Relaxed surfaces of Al2NiPt (Fm-3m)

Miller indices refer to the conventional cell with roughly a = 6.0 Å. A slab's termination, or an adsorbate's site, needn't be the most stable one. Unless it was free, the lattice is the bulk crystal's, which may come from another functional.

A (110) slab (8 Al, 4 Ni and 4 Pt atoms), relaxed in RPBE:
16
Lattice="4.272 0 0 0 6.0415 0 0 0 20.628" pbc="T T F"
Al 2.136 1.5 7.055
Al 2.136 4.542 7.055
Pt 0 3.021 7.171
Ni 0 0 7.262
Al 0 1.525 9.207
Al 0 4.516 9.207
Pt 2.136 0 9.304
Ni 2.136 3.021 9.337
Ni 0 0 11.291
Pt 0 3.021 11.324
Al 2.136 1.496 11.421
Al 2.136 4.546 11.421
Ni 2.136 3.021 13.366
Pt 2.136 0 13.457
Al 0 1.521 13.573
Al 0 4.521 13.573

A (110) slab with Cl added as an adsorbate (16 Al, 1 Cl, 8 Ni and 8 Pt atoms), relaxed in RPBE with the first 16 atoms held:
33
Lattice="4.272 6.0415 0 -4.272 6.0415 0 0 0 20.628" pbc="T T F"
Al -2.136 4.542 5.805
Al 2.136 4.542 5.805
Al -2.136 7.541 5.805
Al 2.136 7.541 5.805
Pt 0 3.021 5.921
Pt 0 9.062 5.921
Ni 0 0 6.012
Ni 0 6.042 6.012
Al 0 1.525 7.957
Al 0 4.516 7.957
Al 0 7.567 7.957
Al 0 10.558 7.957
Ni -2.136 3.021 8.087
Ni 2.136 3.021 8.087
Pt -2.136 6.042 8.054
Pt 2.136 6.042 8.054
Ni -0.001 6.045 10.027
Pt -0.001 9.062 10.026
Ni -0.001 12.079 10.027
Pt -0.001 3.021 10.214
Al -2.135 4.541 10.156
Al 2.133 4.542 10.156
Al -2.139 7.541 10.156
Al 2.137 7.542 10.156
Ni -2.052 9.062 12.065
Ni 2.051 9.062 12.064
Pt -2.137 6.041 12.187
Pt 2.135 6.042 12.187
Al -0.001 7.554 12.321
Al -0.001 10.571 12.321
Al -0.001 1.492 12.419
Al -0.001 4.549 12.419
Cl 0 3.021 14.337

A (110) slab with Cl added as an adsorbate (16 Al, 1 Cl, 8 Ni and 8 Pt atoms), relaxed in RPBE with the first 16 atoms held:
33
Lattice="4.272 6.0415 0 -4.272 6.0415 0 0 0 20.628" pbc="T T F"
Al -2.136 4.542 5.805
Al 2.136 4.542 5.805
Al -2.136 7.541 5.805
Al 2.136 7.541 5.805
Pt 0 3.021 5.921
Pt 0 9.062 5.921
Ni 0 0 6.012
Ni 0 6.042 6.012
Al 0 1.525 7.957
Al 0 4.516 7.957
Al 0 7.567 7.957
Al 0 10.558 7.957
Ni -2.136 3.021 8.087
Ni 2.136 3.021 8.087
Pt -2.136 6.042 8.054
Pt 2.136 6.042 8.054
Ni -0.003 6.032 10.034
Ni 0.003 12.073 10.034
Pt -0.029 3.021 10.126
Al 2.136 4.524 10.134
Al -2.136 7.585 10.109
Pt 0.029 9.063 10.126
Al -2.136 4.545 10.186
Al 2.136 7.514 10.197
Ni 2.136 3.05 12.123
Pt -2.136 6.177 12.122
Pt 2.136 5.937 12.203
Ni 2.136 9.032 12.2
Al -0.023 1.473 12.299
Al -0.019 4.54 12.342
Al 0.023 7.515 12.299
Al 0.019 10.582 12.342
Cl -2.136 3.654 14.396

A (110) slab with OH added as an adsorbate (16 Al, 1 H, 8 Ni, 1 O and 8 Pt atoms), relaxed in RPBE with the first 16 atoms held:
34
Lattice="4.272 6.0415 0 -4.272 6.0415 0 0 0 20.628" pbc="T T F"
Al -2.136 4.542 5.805
Al 2.136 4.542 5.805
Al -2.136 7.541 5.805
Al 2.136 7.541 5.805
Pt 0 3.021 5.921
Pt 0 9.062 5.921
Ni 0 0 6.012
Ni 0 6.042 6.012
Al 0 1.525 7.957
Al 0 4.516 7.957
Al 0 7.567 7.957
Al 0 10.558 7.957
Ni -2.136 3.021 8.087
Ni 2.136 3.021 8.087
Pt -2.136 6.042 8.054
Pt 2.136 6.042 8.054
Ni 0.004 0.012 10.033
Ni 0.004 6.029 10.033
Pt -0.001 9.062 10.016
Pt 0.007 3.021 10.209
Al -2.129 4.547 10.16
Al 2.138 4.554 10.161
Al -2.134 7.529 10.161
Al 2.143 7.536 10.16
Ni -1.986 9.062 12.027
Ni 1.968 9.062 12.038
Pt -2.125 6.031 12.211
Pt 2.147 6.052 12.211
Al -0.001 7.529 12.332
Al -0.001 10.596 12.332
Al 0.012 1.544 12.449
Al 0.012 4.497 12.449
O -0.032 3.021 13.736
H -0.708 3.021 14.44
